Relaxed point defects in WN4Si2 (P-6m2)

Each is one defect in a periodic cell, named by the atoms that it adds and removes. Nearby atoms may have rearranged, and its site needn't be the most stable one. Unless it was free, the lattice is the bulk crystal's, which may come from another functional.

One N vacancy (N143Si72W36, net moment 1 μB), relaxed in r2SCAN:
251
Lattice="-8.69 0 0 4.345 -7.5257 0 0 0 40.8576" pbc="T T T"
W -1.458 -7.52 0.018
W 1.458 -7.52 0.018
W -2.893 -5.015 0.031
W 0 -5.017 0.01
W 2.893 -5.015 0.031
W -4.345 -2.52 0.018
W -1.448 -2.509 0.01
W 1.448 -2.509 0.01
W 0 -0.004 0.031
N -1.439 -5.846 1.26
N 1.439 -5.846 1.26
N -5.804 -3.34 1.26
N -2.886 -3.34 1.26
N 0 -3.345 1.261
N -7.243 -0.848 1.26
N -4.345 -0.836 1.264
N -1.447 -0.848 1.26
Si -4.345 -5.853 2.734
Si -1.451 -5.851 2.994
Si 1.451 -5.851 2.994
Si -5.794 -3.348 2.994
Si -2.896 -3.348 2.994
Si 0 -3.345 2.998
Si -7.245 -0.835 2.994
Si -4.345 -0.836 2.999
Si -1.445 -0.835 2.994
N -2.923 -6.674 3.413
N 2.923 -6.674 3.413
N -4.345 -4.211 3.413
N 0 -6.689 3.491
N -1.447 -4.18 3.486
N 1.447 -4.18 3.486
N -5.794 -1.673 3.491
N -2.896 -1.673 3.491
N 0 -1.673 3.486
N -4.345 -5.853 6.731
N -1.448 -5.854 6.727
N 1.448 -5.854 6.727
N -5.793 -3.345 6.727
N -2.897 -3.345 6.727
N 0 -3.345 6.727
N -7.241 -0.836 6.727
N -4.345 -0.836 6.728
N -1.449 -0.836 6.727
Si 4.345 -7.525 7.218
Si -2.897 -5.018 7.218
Si 0 -5.017 7.218
Si 2.897 -5.018 7.218
Si -4.345 -2.509 7.219
Si -1.448 -2.508 7.218
Si 1.448 -2.508 7.218
Si -5.793 0 7.219
Si -2.897 0 7.219
N -2.896 -5.017 8.954
N 0 -5.017 8.954
N 2.896 -5.017 8.954
N -4.345 -2.509 8.954
N -1.448 -2.508 8.954
N 1.448 -2.508 8.954
N -5.793 0 8.954
N -2.897 0 8.954
N 0 -0.001 8.954
W -2.897 -6.689 10.205
W 0 -6.69 10.205
W 2.897 -6.689 10.205
W -4.345 -4.181 10.205
W -1.448 -4.181 10.205
W 1.448 -4.181 10.205
W -5.793 -1.672 10.205
W -2.897 -1.672 10.205
W 0 -1.672 10.205
N -2.897 -5.017 11.456
N 0 -5.017 11.456
N 2.897 -5.017 11.456
N -4.345 -2.509 11.456
N -1.448 -2.509 11.456
N 1.448 -2.509 11.456
N -5.793 0 11.456
N -2.897 0 11.456
N 0 0 11.456
Si -2.897 -5.017 13.191
Si 0 -5.017 13.191
Si 2.897 -5.017 13.191
Si -4.345 -2.509 13.191
Si -1.448 -2.509 13.191
Si 1.448 -2.509 13.191
Si -5.793 0 13.191
Si -2.897 0 13.191
Si 0 0 13.191
N -4.345 -5.853 13.682
N -1.448 -5.853 13.682
N 1.448 -5.853 13.682
N -5.793 -3.345 13.682
N -2.897 -3.345 13.682
N 0 -3.345 13.682
N -7.242 -0.836 13.682
N -4.345 -0.836 13.682
N -1.448 -0.836 13.682
N -2.897 -5.017 16.949
N 0 -5.017 16.949
N 2.897 -5.017 16.949
N -4.345 -2.509 16.949
N -1.448 -2.509 16.949
N 1.448 -2.509 16.949
N -5.793 0 16.949
N -2.897 0 16.949
N 0 0 16.949
Si -2.897 -6.69 17.44
Si 0 -6.69 17.44
Si 2.897 -6.69 17.44
Si -4.345 -4.181 17.44
Si -1.448 -4.181 17.44
Si 1.448 -4.181 17.44
Si -5.793 -1.672 17.44
Si -2.897 -1.672 17.44
Si 0 -1.672 17.44
N -2.897 -6.69 19.175
N 0 -6.69 19.175
N 2.897 -6.69 19.175
N -4.345 -4.181 19.175
N -1.448 -4.181 19.175
N 1.448 -4.181 19.175
N -5.793 -1.672 19.175
N -2.897 -1.672 19.175
N 0 -1.672 19.175
W -4.345 -5.853 20.426
W -1.448 -5.853 20.426
W 1.448 -5.853 20.426
W -5.793 -3.345 20.426
W -2.897 -3.345 20.426
W 0 -3.345 20.426
W -7.242 -0.836 20.426
W -4.345 -0.836 20.426
W -1.448 -0.836 20.426
N -2.897 -6.69 21.677
N 0 -6.69 21.677
N 2.897 -6.69 21.677
N -4.345 -4.181 21.677
N -1.448 -4.181 21.677
N 1.448 -4.181 21.677
N -5.793 -1.672 21.677
N -2.897 -1.672 21.677
N 0 -1.672 21.677
Si -2.897 -6.69 23.412
Si 0 -6.69 23.412
Si 2.897 -6.69 23.412
Si -4.345 -4.181 23.412
Si -1.448 -4.181 23.412
Si 1.448 -4.181 23.412
Si -5.793 -1.672 23.412
Si -2.897 -1.672 23.412
Si 0 -1.672 23.412
N -2.897 -5.017 23.904
N 0 -5.017 23.904
N 2.897 -5.017 23.904
N -4.345 -2.509 23.904
N -1.448 -2.509 23.904
N 1.448 -2.509 23.904
N -5.793 0 23.904
N -2.897 0 23.904
N 0 0 23.904
N -4.345 -5.853 27.174
N -1.448 -5.853 27.174
N 1.448 -5.853 27.174
N -5.793 -3.345 27.174
N -2.897 -3.345 27.174
N 0 -3.345 27.174
N -7.242 -0.836 27.174
N -4.345 -0.836 27.174
N -1.448 -0.836 27.174
Si -2.897 -5.017 27.664
Si 0 -5.017 27.664
Si 2.897 -5.017 27.664
Si -4.345 -2.509 27.664
Si -1.448 -2.509 27.664
Si 1.448 -2.509 27.664
Si -5.793 0 27.664
Si -2.897 0 27.664
Si 0 0 27.664
N -2.897 -5.017 29.4
N 0 -5.017 29.4
N 2.897 -5.017 29.4
N -4.345 -2.509 29.4
N -1.448 -2.509 29.4
N 1.448 -2.509 29.4
N -5.793 0 29.4
N -2.897 0 29.4
N 0 0 29.4
W -2.897 -6.69 30.651
W 0 -6.69 30.651
W 2.897 -6.69 30.651
W -4.345 -4.181 30.651
W -1.448 -4.181 30.651
W 1.448 -4.181 30.651
W -5.793 -1.672 30.651
W -2.897 -1.672 30.651
W 0 -1.672 30.651
N -2.897 -5.017 31.902
N 0 -5.017 31.902
N 2.897 -5.017 31.902
N -4.345 -2.509 31.902
N -1.448 -2.509 31.902
N 1.448 -2.509 31.902
N -5.793 0 31.902
N -2.897 0 31.902
N 0 0 31.902
Si -2.897 -5.017 33.637
Si 0 -5.017 33.637
Si 2.897 -5.017 33.637
Si -4.345 -2.509 33.637
Si -1.448 -2.509 33.637
Si 1.448 -2.509 33.637
Si -5.793 0 33.637
Si -2.897 0 33.637
Si 0 0 33.637
N -4.345 -5.853 34.128
N -1.448 -5.853 34.129
N 1.448 -5.853 34.129
N -5.793 -3.345 34.129
N -2.897 -3.345 34.129
N 0 -3.345 34.129
N -7.242 -0.836 34.129
N -4.345 -0.836 34.128
N -1.448 -0.836 34.129
N -2.9 -6.688 37.402
N 0 -6.69 37.4
N 2.9 -6.688 37.402
N -4.345 -4.185 37.402
N -1.449 -4.181 37.395
N 1.449 -4.181 37.395
N -5.793 -1.672 37.4
N -2.897 -1.672 37.4
N 0 -1.672 37.395
Si -4.345 -5.853 37.913
Si -1.45 -5.853 37.886
Si 1.45 -5.853 37.886
Si -5.792 -3.346 37.886
Si -2.898 -3.346 37.886
Si 0 -3.345 37.883
Si -7.243 -0.835 37.886
Si -4.345 -0.836 37.894
Si -1.447 -0.835 37.886
N -1.453 -5.853 39.621
N 1.453 -5.853 39.621
N -5.791 -3.349 39.621
N -2.899 -3.349 39.621
N 0 -3.345 39.618
N -7.244 -0.832 39.621
N -4.345 -0.836 39.631
N -1.446 -0.832 39.621
N -4.345 -5.853 39.651
